Relaxed crystal structures

Ba3In2O5Cl2 (I4/mmm), relaxed in r2SCAN:
{"group": "I4/mmm", "cell": {"a": 4.255, "c": 25.118}, "sites": [["Ba", "2b", 0, 0, 0.5], ["Ba", "4e", 0, 0, 0.3395], ["In", "4e", 0, 0, 0.0823], ["O", "2a", 0, 0, 0], ["O", "8g", 0, 0.5, 0.0933], ["Cl", "4e", 0, 0, 0.2048]]}

BaIn2P2 (P63/mmc), relaxed in r2SCAN:
{"group": "P6_3/mmc", "cell": {"a": 4.198, "c": 18.433}, "sites": [["Ba", "2a", 0, 0, 0], ["In", "4f", "2/3", "1/3", 0.1742], ["P", "4f", "1/3", "2/3", 0.115]]}

BaIn4P4 (P-3m1), relaxed in r2SCAN:
{"group": "P-3m1", "cell": {"a": 4.193, "c": 16.063}, "sites": [["Ba", "1a", 0, 0, 0], ["P", "2d", "1/3", "2/3", 0.1319], ["In", "2d", "2/3", "1/3", 0.199], ["P", "2d", "2/3", "1/3", 0.3543], ["In", "2c", 0, 0, 0.4124]]}

BaInSnP2 (P-3m1), relaxed in r2SCAN:
{"group": "P-3m1", "cell": {"a": 4.196, "c": 18.353}, "sites": [["In", "2c", 0, 0, 0.076], ["P", "2d", "1/3", "2/3", 0.1355], ["Ba", "2d", "2/3", "1/3", 0.2507], ["P", "2c", 0, 0, 0.3662], ["Sn", "2d", "1/3", "2/3", 0.4358]]}

BaInPF (R-3m), relaxed in r2SCAN:
{"group": "R-3m", "cell": {"a": 4.247, "c": 38.559}, "sites": [["In", "6c", 0, 0, 0.0361], ["P", "6c", 0, 0, 0.3974], ["Ba", "6c", 0, 0, 0.2146], ["F", "6c", 0, 0, 0.1444]]}

BaHgIn2P2 (R-3m), relaxed in r2SCAN:
{"group": "R-3m", "cell": {"a": 4.183, "c": 35.877}, "sites": [["Hg", "3a", 0, 0, 0], ["Ba", "3b", 0, 0, 0.5], ["In", "6c", 0, 0, 0.0767], ["P", "6c", 0, 0, 0.226]]}

BaInGaP2 (P-6m2), relaxed in r2SCAN:
{"group": "P-6m2", "cell": {"a": 4.088, "c": 17.963}, "sites": [["In", "2g", 0, 0, 0.0777], ["P", "2h", "1/3", "2/3", 0.1405], ["Ba", "2i", "2/3", "1/3", 0.2603], ["P", "2g", 0, 0, 0.3819], ["Ga", "2h", "1/3", "2/3", 0.4317]]}
